Relaxed surfaces of Pb4CaSe5 (I4/m)

Miller indices refer to the conventional cell with roughly a = 9.7 Å, c = 6.1 Å. A slab's termination, or an adsorbate's site, needn't be the most stable one. Unless it was free, the lattice is the bulk crystal's, which may come from another functional.

A (001) slab (4 Ca, 16 Pb and 20 Se atoms), relaxed in r2SCAN+rVV10:
40
Lattice="9.6508 0 0 0 9.6508 0 0 0 24.1766" pbc="T T F"
Se 2.78 0.936 7.578
Pb 5.806 1.967 7.574
Se 8.715 2.78 7.578
Pb 1.967 3.845 7.574
Se 4.825 4.825 7.555
Pb 7.684 5.806 7.574
Se 0.936 6.871 7.578
Pb 3.845 7.684 7.574
Se 6.871 8.715 7.578
Ca 0 0 7.804
Pb 2.896 0.959 10.445
Se 5.77 2.006 10.414
Pb 8.692 2.896 10.445
Se 2.006 3.881 10.414
Se 7.645 5.77 10.414
Pb 0.959 6.755 10.445
Se 3.881 7.645 10.414
Pb 6.755 8.692 10.445
Ca 4.825 4.825 10.459
Se 0 0 10.687
Se 4.825 4.825 13.489
Ca 0 0 13.718
Pb 5.784 1.93 13.731
Pb 1.93 3.867 13.731
Pb 7.721 5.784 13.731
Pb 3.867 7.721 13.731
Se 2.82 0.945 13.763
Se 8.706 2.82 13.763
Se 0.945 6.831 13.763
Se 6.831 8.706 13.763
Ca 4.825 4.825 16.373
Se 0 0 16.621
Pb 2.858 0.98 16.603
Se 5.762 2.046 16.599
Pb 8.671 2.858 16.603
Se 2.046 3.889 16.599
Se 7.605 5.762 16.599
Pb 0.98 6.793 16.603
Se 3.889 7.605 16.599
Pb 6.793 8.671 16.603

A (130) slab (4 Ca, 16 Pb and 20 Se atoms), relaxed in r2SCAN+rVV10:
40
Lattice="6.1044 0 0 3.0522 15.2593 0 0 0 24.3406" pbc="T T F"
Se 3.052 15.132 7.546
Pb 3.052 0.018 7.644
Se 3.052 3.062 7.649
Se 6.104 6.107 7.622
Se 6.104 12.199 7.649
Pb 6.104 3.043 7.658
Pb 3.052 6.039 7.684
Se 3.052 9.275 7.664
Pb 6.104 9.187 7.788
Ca 3.052 12.205 7.769
Se 3.052 0.098 10.515
Se 6.104 3.033 10.52
Ca 3.052 3.055 10.549
Pb 6.104 6.055 10.524
Pb 3.052 15.241 10.481
Se 3.052 6.013 10.553
Pb 3.052 9.191 10.565
Se 3.052 12.199 10.622
Pb 6.104 12.245 10.559
Se 6.104 9.165 10.718
Se 3.052 3.043 13.623
Se 6.104 0.009 13.718
Pb 6.104 3.016 13.775
Pb 3.052 6.152 13.816
Se 6.104 6.194 13.788
Se 3.052 9.174 13.82
Ca 6.104 9.153 13.792
Se 6.104 12.109 13.825
Pb 6.104 15.222 13.782
Pb 3.052 12.226 13.86
Ca 0 0.003 16.571
Pb 3.052 3.021 16.553
Se 3.052 0.008 16.692
Se 6.104 2.933 16.677
Se 3.052 6.1 16.719
Pb 6.104 6.168 16.657
Se 6.104 9.146 16.691
Pb 3.052 9.164 16.683
Pb 6.104 12.189 16.696
Se 3.052 12.335 16.794

A (110) slab (2 Ca, 8 Pb and 10 Se atoms), relaxed in r2SCAN+rVV10:
20
Lattice="6.1044 0 0 3.0522 6.8242 0 0 0 27.3018" pbc="T T F"
Se 6.104 5.542 7.628
Pb 3.052 5.418 7.75
Se 3.052 2.796 8.893
Pb 6.104 3.013 8.869
Ca 3.052 0.046 10.174
Se 3.052 6.81 10.245
Se 6.104 4.183 11.533
Pb 3.052 4.103 11.583
Se 3.052 1.292 12.885
Pb 6.104 1.323 12.976
Pb 6.104 5.501 14.325
Se 3.052 5.532 14.417
Pb 3.052 2.721 15.719
Se 6.104 2.641 15.769
Se 3.052 0.015 17.057
Ca 3.052 6.778 17.127
Pb 6.104 3.811 18.433
Se 3.052 4.028 18.408
Pb 3.052 1.406 19.552
Se 6.104 1.282 19.673

A (112) slab (4 Ca, 16 Pb and 20 Se atoms), relaxed in r2SCAN+rVV10:
40
Lattice="7.4757 0 0 0 13.6484 0 0 0 26.7228" pbc="T T F"
Pb 3.99 12.423 7.731
Se 5.062 1.292 8.199
Se 6.228 11.086 8.706
Pb 6.349 4.095 8.83
Se 7.448 6.777 9.233
Ca 7.328 0.01 9.457
Se 1.137 2.658 9.752
Pb 1.14 9.425 9.761
Se 2.445 12.346 10.117
Pb 2.339 5.559 10.276
Pb 3.778 1.38 10.778
Se 3.721 8.187 10.902
Pb 4.981 10.89 11.295
Se 5.091 4.128 11.359
Ca 6.217 6.839 11.864
Se 6.17 0.012 12.091
Se 7.47 9.502 12.348
Pb 0.027 2.734 12.492
Se 1.234 5.527 12.906
Pb 1.211 12.291 13.199
Pb 2.526 8.182 13.523
Se 2.503 1.297 13.817
Pb 3.71 4.09 14.23
Se 3.743 10.971 14.375
Se 5.043 6.812 14.632
Ca 4.996 13.634 14.859
Se 6.122 2.696 15.364
Pb 6.231 9.583 15.428
Se 0.016 12.285 15.821
Pb 7.434 5.444 15.945
Pb 1.398 1.265 16.447
Se 1.292 8.127 16.605
Se 2.601 4.166 16.971
Pb 2.597 11.048 16.962
Ca 3.885 6.814 17.266
Se 3.765 0.047 17.49
Pb 4.863 2.729 17.893
Se 4.985 9.387 18.017
Se 6.151 5.532 18.524
Pb 7.223 8.05 18.992
